Relaxed structures from a DFT study of a neutral C atom on N's site in clean AlN(11-20)

They can include metastable forms, forms that only their symmetry keeps from distorting, and reference structures, such as a clean host or a free molecule. Many lattices were held, and may come from another functional. Learned potentials proposed many of the starting structures, and made any amorphous part.

A slab (64 Al, 1 C, 16 H and 63 N atoms, net moment 1 μB), relaxed in r2SCAN+rVV10 with the first 32 atoms held:
144
Lattice="10.7519 0 0 0 9.9456 0 0 0 25" pbc="T T F"
H 1.041 1.994 6
H 6.417 1.994 6
H 4.335 4.48 6
H 9.71 4.48 6
H 1.041 6.966 6
H 6.417 6.966 6
H 4.335 9.453 6
H 9.71 9.453 6
H 4.064 2.213 6.469
H 9.44 2.213 6.469
H 1.312 4.699 6.469
H 6.688 4.699 6.469
H 4.064 7.186 6.469
H 9.44 7.186 6.469
H 1.312 9.672 6.469
H 6.688 9.672 6.469
Al 3.584 0 7.3
Al 8.96 0 7.3
N 3.584 1.898 7.3
N 8.96 1.898 7.3
Al 1.792 2.486 7.3
Al 7.168 2.486 7.3
N 1.792 4.385 7.3
N 7.168 4.385 7.3
Al 3.584 4.973 7.3
Al 8.96 4.973 7.3
N 3.584 6.871 7.3
N 8.96 6.871 7.3
Al 1.792 7.459 7.3
Al 7.168 7.459 7.3
N 1.792 9.357 7.3
N 7.168 9.357 7.3
Al 0.872 0.027 8.84
Al 6.247 0.027 8.84
Al 4.504 2.513 8.842
Al 9.88 2.513 8.841
Al 0.872 4.999 8.841
Al 6.247 4.999 8.842
Al 4.504 7.485 8.841
Al 9.88 7.486 8.84
N 0.911 1.915 8.864
N 6.286 1.915 8.864
N 4.465 4.401 8.866
N 9.841 4.401 8.864
N 0.91 6.887 8.863
N 6.286 6.887 8.863
N 4.466 9.374 8.864
N 9.842 9.374 8.863
Al 3.576 0.023 10.403
Al 8.953 0.023 10.402
N 3.59 1.92 10.39
N 8.966 1.919 10.387
Al 1.799 2.509 10.405
Al 7.175 2.509 10.405
N 1.786 4.405 10.388
N 7.16 4.406 10.39
Al 3.576 4.995 10.408
Al 8.952 4.995 10.404
N 3.59 6.891 10.387
N 8.965 6.891 10.386
Al 1.799 7.482 10.403
Al 7.175 7.482 10.403
N 1.786 9.378 10.386
N 7.162 9.378 10.385
Al 0.893 0.022 11.941
Al 6.268 0.023 11.939
Al 4.483 2.509 11.948
Al 9.859 2.509 11.943
Al 0.892 4.995 11.943
Al 6.267 4.995 11.948
N 6.274 6.892 11.95
Al 4.483 7.481 11.942
Al 9.859 7.482 11.941
N 4.477 9.379 11.95
N 9.854 9.379 11.948
N 0.899 1.92 11.952
N 6.275 1.92 11.952
N 4.476 4.406 11.959
N 9.851 4.406 11.952
N 0.899 6.892 11.95
Al 3.583 0.025 13.501
Al 8.957 0.022 13.498
N 3.587 1.922 13.502
N 8.96 1.918 13.492
Al 1.794 2.508 13.505
Al 7.168 2.509 13.506
N 1.789 4.405 13.495
N 7.16 4.406 13.504
Al 3.581 4.99 13.513
Al 8.952 4.994 13.502
N 3.585 6.887 13.493
N 8.959 6.891 13.491
Al 1.795 7.48 13.501
Al 7.168 7.479 13.5
N 1.793 9.378 13.492
N 7.167 9.377 13.487
Al 0.891 0.023 15.032
Al 6.269 0.026 15.026
Al 9.86 2.506 15.034
Al 0.881 4.994 15.031
N 0.904 6.893 15.05
Al 4.486 7.483 15.029
Al 9.862 7.481 15.029
N 4.475 9.379 15.047
N 9.85 9.381 15.047
N 0.906 1.922 15.056
N 6.282 1.924 15.057
Al 4.485 2.501 15.056
N 4.466 4.403 15.079
N 9.839 4.405 15.051
Al 6.262 4.99 15.055
N 6.279 6.889 15.052
Al 8.95 0.013 16.637
N 3.587 1.888 16.614
N 8.959 1.908 16.602
N 1.773 4.393 16.597
N 7.154 4.392 16.631
Al 8.943 4.975 16.644
N 3.579 6.894 16.596
N 8.965 6.87 16.596
Al 1.798 7.472 16.644
Al 7.193 7.475 16.627
N 1.787 9.364 16.602
N 7.18 9.358 16.574
Al 3.57 9.942 16.638
Al 1.811 2.495 16.653
Al 7.171 2.488 16.662
Al 3.547 5 16.651
Al 0.733 0.111 17.96
Al 6.135 0.061 17.952
Al 10.012 2.594 17.964
Al 0.724 5.081 17.96
Al 6.193 5.13 18.046
Al 4.646 7.569 17.954
Al 10.012 7.568 17.958
N 6.29 1.822 18.135
N 0.896 1.878 18.139
Al 4.616 2.468 18.061
N 9.843 4.362 18.14
N 0.895 6.848 18.134
N 6.307 6.91 18.144
N 4.477 9.337 18.133
N 9.851 9.336 18.129
C 4.471 4.349 18.273

A slab (64 Al, 1 C, 16 H and 63 N atoms, net moment 1 μB), relaxed in r2SCAN+rVV10 with the first 32 atoms held:
144
Lattice="10.7519 0 0 0 9.9456 0 0 0 25" pbc="T T F"
H 1.041 1.994 6
H 6.417 1.994 6
H 4.335 4.48 6
H 9.71 4.48 6
H 1.041 6.966 6
H 6.417 6.966 6
H 4.335 9.453 6
H 9.71 9.453 6
H 4.064 2.213 6.469
H 9.44 2.213 6.469
H 1.312 4.699 6.469
H 6.688 4.699 6.469
H 4.064 7.186 6.469
H 9.44 7.186 6.469
H 1.312 9.672 6.469
H 6.688 9.672 6.469
Al 3.584 0 7.3
Al 8.96 0 7.3
N 3.584 1.898 7.3
N 8.96 1.898 7.3
Al 1.792 2.486 7.3
Al 7.168 2.486 7.3
N 1.792 4.385 7.3
N 7.168 4.385 7.3
Al 3.584 4.973 7.3
Al 8.96 4.973 7.3
N 3.584 6.871 7.3
N 8.96 6.871 7.3
Al 1.792 7.459 7.3
Al 7.168 7.459 7.3
N 1.792 9.357 7.3
N 7.168 9.357 7.3
Al 0.872 0.026 8.84
Al 6.248 0.026 8.841
Al 4.505 2.513 8.84
Al 9.88 2.512 8.842
Al 0.87 4.999 8.84
Al 6.248 4.999 8.84
Al 4.504 7.486 8.84
Al 9.88 7.485 8.842
N 0.91 1.914 8.864
N 6.287 1.914 8.864
N 4.466 4.401 8.862
N 9.84 4.401 8.866
N 0.91 6.887 8.863
N 6.286 6.887 8.864
N 4.466 9.373 8.863
N 9.841 9.373 8.864
Al 3.578 0.021 10.403
Al 8.954 0.02 10.406
N 3.591 1.918 10.385
N 8.968 1.917 10.39
Al 1.8 2.508 10.404
Al 7.177 2.508 10.404
N 1.784 4.404 10.387
N 7.161 4.404 10.385
Al 3.575 4.995 10.401
Al 8.952 4.993 10.409
N 3.589 6.891 10.386
N 8.966 6.89 10.39
Al 1.798 7.48 10.404
Al 7.175 7.481 10.405
N 1.787 9.377 10.386
N 7.163 9.377 10.387
Al 0.893 0.019 11.942
Al 6.272 0.021 11.943
Al 4.487 2.508 11.939
Al 9.862 2.506 11.947
N 4.476 4.405 11.946
Al 0.887 4.992 11.943
Al 6.268 4.994 11.94
Al 4.484 7.481 11.941
Al 9.857 7.476 11.949
N 4.48 9.377 11.949
N 0.901 1.916 11.951
N 6.279 1.918 11.953
N 9.848 4.403 11.96
N 0.897 6.889 11.951
N 6.275 6.891 11.952
N 9.854 9.374 11.954
Al 3.585 0.02 13.499
Al 8.962 0.013 13.508
N 3.593 1.915 13.489
N 8.969 1.913 13.504
Al 1.801 2.503 13.501
Al 7.177 2.51 13.504
N 1.786 4.4 13.489
N 7.159 4.405 13.49
Al 3.572 4.994 13.492
Al 8.953 4.983 13.522
N 3.583 6.892 13.493
N 8.96 6.881 13.503
Al 1.791 7.477 13.502
Al 7.171 7.477 13.506
N 1.794 9.373 13.49
N 7.172 9.373 13.491
Al 0.894 0.011 15.033
Al 6.276 0.005 15.038
Al 4.499 2.509 15.026
Al 9.881 2.493 15.044
N 4.446 4.405 15.037
Al 0.902 4.983 15.041
Al 6.23 5.001 15.028
Al 4.483 7.486 15.034
Al 9.858 7.455 15.048
N 0.922 1.911 15.056
N 6.298 1.909 15.054
N 9.86 4.392 15.072
N 0.906 6.882 15.056
N 6.276 6.908 15.056
N 4.474 9.384 15.052
N 9.852 9.357 15.057
Al 3.573 0.034 16.634
N 3.61 1.923 16.597
N 9.013 1.869 16.623
Al 7.239 2.439 16.644
Al 1.828 2.49 16.649
N 1.813 4.385 16.602
Al 3.587 4.982 16.643
N 8.959 6.841 16.637
N 3.593 6.881 16.607
Al 1.812 7.463 16.639
N 7.179 9.349 16.608
N 1.804 9.355 16.59
C 7.116 4.439 16.691
Al 9.018 4.928 16.716
Al 7.169 7.44 16.674
Al 8.966 9.921 16.657
Al 0.763 0.083 17.963
Al 6.118 0.09 17.967
Al 4.677 2.613 17.951
Al 10.066 2.565 17.99
Al 0.805 5.07 17.991
Al 10.034 7.541 17.986
Al 4.597 7.627 17.974
N 0.945 1.845 18.144
N 6.296 1.86 18.128
Al 6.063 5.186 18.093
N 0.928 6.844 18.142
N 9.879 9.309 18.143
N 4.451 9.39 18.141
N 9.943 4.33 18.189
N 4.453 4.377 18.176
N 6.237 6.956 18.212

A slab (64 Al, 1 C, 16 H and 63 N atoms, net moment 1 μB), relaxed in r2SCAN+rVV10 with the first 32 atoms held:
144
Lattice="10.7519 0 0 0 9.9456 0 0 0 25" pbc="T T F"
H 1.041 1.994 6
H 6.417 1.994 6
H 4.335 4.48 6
H 9.71 4.48 6
H 1.041 6.966 6
H 6.417 6.966 6
H 4.335 9.453 6
H 9.71 9.453 6
H 4.064 2.213 6.469
H 9.44 2.213 6.469
H 1.312 4.699 6.469
H 6.688 4.699 6.469
H 4.064 7.186 6.469
H 9.44 7.186 6.469
H 1.312 9.672 6.469
H 6.688 9.672 6.469
Al 3.584 0 7.3
Al 8.96 0 7.3
N 3.584 1.898 7.3
N 8.96 1.898 7.3
Al 1.792 2.486 7.3
Al 7.168 2.486 7.3
N 1.792 4.385 7.3
N 7.168 4.385 7.3
Al 3.584 4.973 7.3
Al 8.96 4.973 7.3
N 3.584 6.871 7.3
N 8.96 6.871 7.3
Al 1.792 7.459 7.3
Al 7.168 7.459 7.3
N 1.792 9.357 7.3
N 7.168 9.357 7.3
Al 0.872 0.026 8.841
Al 6.248 0.025 8.84
Al 4.505 2.511 8.842
Al 9.88 2.512 8.841
Al 0.872 4.998 8.84
Al 6.247 4.998 8.841
Al 4.504 7.485 8.841
Al 9.88 7.485 8.84
N 0.911 1.914 8.864
N 6.286 1.913 8.863
N 4.465 4.399 8.867
N 9.841 4.4 8.863
N 0.911 6.887 8.864
N 6.286 6.886 8.863
N 4.465 9.373 8.863
N 9.842 9.373 8.863
Al 3.578 0.021 10.405
Al 8.952 0.02 10.403
N 3.592 1.918 10.389
N 8.965 1.916 10.386
Al 1.801 2.506 10.405
Al 7.174 2.506 10.405
N 1.788 4.402 10.385
N 7.158 4.402 10.386
Al 3.576 4.991 10.408
Al 8.949 4.992 10.402
N 3.591 6.886 10.387
N 8.965 6.889 10.386
Al 1.801 7.48 10.404
Al 7.175 7.478 10.404
N 1.788 9.376 10.387
N 7.162 9.375 10.385
Al 0.894 0.02 11.943
Al 6.27 0.018 11.942
Al 9.862 2.503 11.941
N 9.858 4.399 11.941
Al 0.888 4.991 11.935
Al 6.27 4.985 11.95
N 0.9 6.888 11.95
Al 4.487 7.477 11.939
Al 9.862 7.479 11.939
N 4.481 9.368 11.947
N 9.855 9.375 11.948
N 0.901 1.915 11.951
N 6.274 1.915 11.951
Al 4.481 2.496 11.955
N 4.47 4.4 11.974
N 6.276 6.882 11.951
Al 8.962 0.015 13.502
N 3.579 1.876 13.486
N 8.968 1.91 13.492
Al 1.799 2.495 13.507
Al 7.173 2.491 13.507
N 1.769 4.396 13.491
N 7.201 4.39 13.474
Al 3.538 5.019 13.504
Al 8.976 4.986 13.494
N 3.575 6.902 13.487
N 8.972 6.883 13.491
Al 1.782 7.479 13.507
Al 7.184 7.477 13.494
N 1.782 9.369 13.498
N 7.176 9.365 13.482
Al 3.582 9.93 13.505
Al 0.886 0.016 15.04
Al 4.496 2.421 15.039
Al 9.862 2.498 15.036
Al 0.879 4.982 15.042
Al 6.336 5.005 15.017
Al 4.494 7.434 15.043
Al 9.86 7.471 15.04
Al 6.277 9.918 15.036
N 0.904 1.913 15.056
N 6.305 1.857 15.051
C 4.512 4.369 15.103
N 9.845 4.398 15.056
N 0.904 6.882 15.062
N 6.316 6.909 15.054
N 4.473 9.344 15.06
N 9.844 9.371 15.058
N 3.563 1.843 16.608
N 8.968 1.894 16.607
Al 7.187 2.478 16.63
N 1.738 4.378 16.633
N 7.201 4.372 16.594
N 3.561 6.903 16.632
N 8.969 6.868 16.615
N 1.773 9.356 16.615
N 7.172 9.351 16.623
Al 8.948 0.002 16.653
Al 1.8 2.478 16.652
Al 3.476 5.025 16.66
Al 8.959 4.972 16.657
Al 1.781 7.472 16.661
Al 7.192 7.463 16.656
Al 3.564 9.909 16.655
Al 4.627 2.567 17.915
Al 6.109 5.067 17.9
Al 0.728 0.107 17.977
Al 6.113 0.113 17.964
Al 10.009 2.588 17.973
Al 0.702 5.078 17.993
Al 4.645 7.57 17.976
Al 10.007 7.567 17.98
N 0.893 1.872 18.149
N 6.268 1.884 18.125
N 4.463 4.347 18.073
N 6.267 6.824 18.128
N 9.83 4.352 18.166
N 0.887 6.843 18.158
N 4.485 9.332 18.156
N 9.846 9.333 18.151

A slab (64 Al, 1 C, 16 H and 63 N atoms, net moment 1 μB), relaxed in r2SCAN+rVV10 with the first 32 atoms held:
144
Lattice="10.7519 0 0 0 9.9456 0 0 0 25" pbc="T T F"
H 1.041 1.994 6
H 6.417 1.994 6
H 4.335 4.48 6
H 9.71 4.48 6
H 1.041 6.966 6
H 6.417 6.966 6
H 4.335 9.453 6
H 9.71 9.453 6
H 4.064 2.213 6.469
H 9.44 2.213 6.469
H 1.312 4.699 6.469
H 6.688 4.699 6.469
H 4.064 7.186 6.469
H 9.44 7.186 6.469
H 1.312 9.672 6.469
H 6.688 9.672 6.469
Al 3.584 0 7.3
Al 8.96 0 7.3
N 3.584 1.898 7.3
N 8.96 1.898 7.3
Al 1.792 2.486 7.3
Al 7.168 2.486 7.3
N 1.792 4.385 7.3
N 7.168 4.385 7.3
Al 3.584 4.973 7.3
Al 8.96 4.973 7.3
N 3.584 6.871 7.3
N 8.96 6.871 7.3
Al 1.792 7.459 7.3
Al 7.168 7.459 7.3
N 1.792 9.357 7.3
N 7.168 9.357 7.3
Al 0.872 0.026 8.843
Al 6.247 0.022 8.842
Al 4.504 2.51 8.842
Al 9.88 2.515 8.843
Al 0.87 4.999 8.841
Al 6.246 4.999 8.826
Al 4.505 7.485 8.842
Al 9.881 7.484 8.843
N 0.909 1.914 8.866
N 6.285 1.908 8.863
N 4.466 4.399 8.86
N 9.842 4.402 8.864
N 0.912 6.888 8.866
N 6.287 6.887 8.864
N 4.465 9.372 8.866
N 9.84 9.373 8.866
N 7.166 4.395 10.348
Al 3.576 0.017 10.408
Al 8.955 0.024 10.408
N 3.587 1.912 10.389
N 8.967 1.92 10.394
Al 1.797 2.506 10.408
Al 7.175 2.502 10.402
N 1.788 4.402 10.382
Al 3.57 4.992 10.396
Al 8.958 4.991 10.414
N 3.592 6.889 10.388
N 8.972 6.89 10.395
Al 1.803 7.482 10.406
Al 7.182 7.475 10.405
N 1.785 9.378 10.391
N 7.164 9.372 10.39
N 6.265 1.897 11.948
Al 4.474 2.501 11.947
N 4.457 4.396 11.939
N 9.889 4.408 11.949
Al 0.917 4.995 11.946
Al 6.252 4.969 11.884
Al 9.874 7.488 11.946
Al 6.266 9.941 11.949
Al 0.897 0.023 11.952
N 0.9 1.919 11.962
Al 9.859 2.516 11.952
N 0.912 6.894 11.957
N 6.276 6.882 11.951
Al 4.481 7.468 11.951
N 4.473 9.366 11.959
N 9.855 9.387 11.958
Al 3.584 0.01 13.516
Al 8.955 0.006 13.516
N 3.588 1.909 13.507
N 8.946 1.925 13.508
Al 7.128 2.443 13.521
Al 1.795 2.505 13.516
N 1.803 4.402 13.508
C 7.191 4.466 13.51
Al 3.6 4.979 13.519
Al 9.035 5.024 13.519
N 3.593 6.878 13.507
N 8.998 6.921 13.507
Al 7.181 7.435 13.517
Al 1.801 7.474 13.515
N 1.792 9.372 13.505
N 7.163 9.355 13.507
Al 0.895 0.018 15.05
N 0.906 1.916 15.067
N 6.27 1.891 15.09
Al 4.475 2.492 15.061
Al 9.861 2.51 15.055
N 4.45 4.388 15.099
N 9.884 4.405 15.087
Al 0.917 4.989 15.062
Al 6.252 4.951 15.136
N 0.919 6.89 15.073
N 6.284 6.87 15.082
Al 4.484 7.457 15.054
Al 9.877 7.483 15.06
N 4.467 9.359 15.07
N 9.849 9.384 15.072
Al 6.264 9.931 15.058
N 3.583 1.888 16.63
N 8.962 1.898 16.625
N 1.796 4.379 16.638
N 3.588 6.862 16.629
N 8.968 6.865 16.623
N 7.168 9.344 16.627
N 1.79 9.355 16.621
Al 8.947 0.002 16.667
Al 1.804 2.484 16.669
Al 7.181 2.476 16.687
N 7.171 4.369 16.69
Al 3.569 4.967 16.69
Al 8.954 4.967 16.67
Al 7.188 7.447 16.678
Al 1.811 7.46 16.669
Al 3.569 9.939 16.667
Al 0.736 0.098 17.982
Al 6.109 0.087 17.987
Al 4.637 2.578 17.993
Al 10.018 2.588 17.987
Al 0.738 5.074 17.99
Al 6.114 5.067 18.036
Al 4.64 7.556 17.987
Al 10.019 7.558 17.985
N 0.897 1.864 18.156
N 6.269 1.852 18.168
N 4.477 4.346 18.18
N 9.858 4.354 18.167
N 0.903 6.842 18.158
N 6.274 6.839 18.169
N 4.473 9.321 18.157
N 9.853 9.325 18.155

A slab (64 Al, 1 C, 16 H and 63 N atoms, net moment 1 μB), relaxed in r2SCAN+rVV10 with the first 32 atoms held:
144
Lattice="10.7519 0 0 0 9.9456 0 0 0 25" pbc="T T F"
H 1.041 1.994 6
H 6.417 1.994 6
H 4.335 4.48 6
H 9.71 4.48 6
H 1.041 6.966 6
H 6.417 6.966 6
H 4.335 9.453 6
H 9.71 9.453 6
H 4.064 2.213 6.469
H 9.44 2.213 6.469
H 1.312 4.699 6.469
H 6.688 4.699 6.469
H 4.064 7.186 6.469
H 9.44 7.186 6.469
H 1.312 9.672 6.469
H 6.688 9.672 6.469
Al 3.584 0 7.3
Al 8.96 0 7.3
N 3.584 1.898 7.3
N 8.96 1.898 7.3
Al 1.792 2.486 7.3
Al 7.168 2.486 7.3
N 1.792 4.385 7.3
N 7.168 4.385 7.3
Al 3.584 4.973 7.3
Al 8.96 4.973 7.3
N 3.584 6.871 7.3
N 8.96 6.871 7.3
Al 1.792 7.459 7.3
Al 7.168 7.459 7.3
N 1.792 9.357 7.3
N 7.168 9.357 7.3
Al 0.874 0.023 8.844
Al 6.251 0.022 8.844
Al 9.885 2.502 8.844
N 4.462 4.397 8.848
Al 0.865 4.996 8.833
Al 6.248 4.988 8.845
Al 4.506 7.493 8.834
Al 9.88 7.481 8.841
N 0.919 1.908 8.869
N 6.288 1.908 8.868
Al 4.506 2.512 8.851
N 9.846 4.389 8.854
N 0.907 6.885 8.862
N 6.285 6.879 8.865
N 4.467 9.38 8.866
N 9.843 9.368 8.864
N 3.604 1.914 10.418
N 8.976 1.894 10.393
Al 1.804 2.502 10.417
Al 7.185 2.481 10.409
N 1.764 4.396 10.375
N 7.203 4.375 10.364
Al 3.543 5.032 10.36
Al 8.976 4.973 10.4
N 3.575 6.92 10.365
N 8.973 6.872 10.389
Al 1.787 7.479 10.406
Al 7.181 7.457 10.403
N 1.783 9.374 10.395
N 7.165 9.354 10.389
Al 3.581 9.941 10.421
Al 8.957 9.945 10.411
C 4.469 4.429 11.941
Al 6.341 4.945 11.925
Al 4.481 7.417 11.946
N 0.904 1.891 11.963
N 6.298 1.865 11.966
Al 4.508 2.424 12.01
Al 9.862 2.476 11.954
N 9.855 4.374 11.959
Al 0.896 4.961 11.953
N 0.901 6.861 11.957
N 6.289 6.857 11.956
Al 9.86 7.447 11.953
N 4.479 9.333 11.968
N 9.853 9.345 11.961
Al 0.891 9.94 11.956
Al 6.277 9.913 11.955
N 3.576 1.853 13.536
N 8.969 1.873 13.508
Al 1.784 2.458 13.528
Al 7.18 2.462 13.522
N 1.741 4.353 13.534
N 7.189 4.358 13.512
Al 8.971 4.95 13.522
N 3.579 6.837 13.512
N 8.966 6.848 13.507
Al 1.784 7.433 13.517
Al 7.173 7.43 13.519
N 1.784 9.33 13.509
N 7.169 9.328 13.511
Al 3.578 9.903 13.527
Al 8.96 9.922 13.517
Al 3.518 4.923 13.569
Al 6.258 4.939 15.042
N 0.901 1.868 15.08
N 6.279 1.872 15.069
Al 4.48 2.455 15.071
Al 9.859 2.458 15.057
N 4.456 4.355 15.101
N 9.835 4.358 15.083
Al 0.87 4.946 15.074
N 0.902 6.848 15.075
N 6.278 6.84 15.067
Al 4.483 7.422 15.058
Al 9.857 7.434 15.054
N 4.468 9.323 15.078
N 9.843 9.333 15.072
Al 0.888 9.915 15.057
Al 6.264 9.915 15.051
N 3.581 1.856 16.638
N 8.955 1.858 16.624
N 1.781 4.344 16.639
N 7.155 4.344 16.621
N 3.579 6.83 16.631
N 8.955 6.831 16.622
N 1.786 9.317 16.629
N 7.162 9.316 16.621
Al 1.799 2.447 16.675
Al 7.176 2.45 16.666
Al 3.561 4.934 16.69
Al 8.934 4.935 16.67
Al 1.8 7.422 16.671
Al 7.175 7.419 16.662
Al 3.567 9.905 16.672
Al 8.941 9.908 16.664
Al 0.728 0.066 17.986
Al 6.11 0.066 17.982
Al 4.637 2.552 17.995
Al 10.006 2.553 17.986
Al 0.722 5.04 17.994
Al 6.105 5.038 17.983
Al 4.637 7.526 17.987
Al 10.006 7.527 17.982
N 0.888 1.833 18.162
N 6.272 1.832 18.156
N 4.473 4.319 18.176
N 9.84 4.32 18.162
N 0.888 6.807 18.159
N 6.27 6.806 18.153
N 4.476 9.293 18.161
N 9.845 9.293 18.155
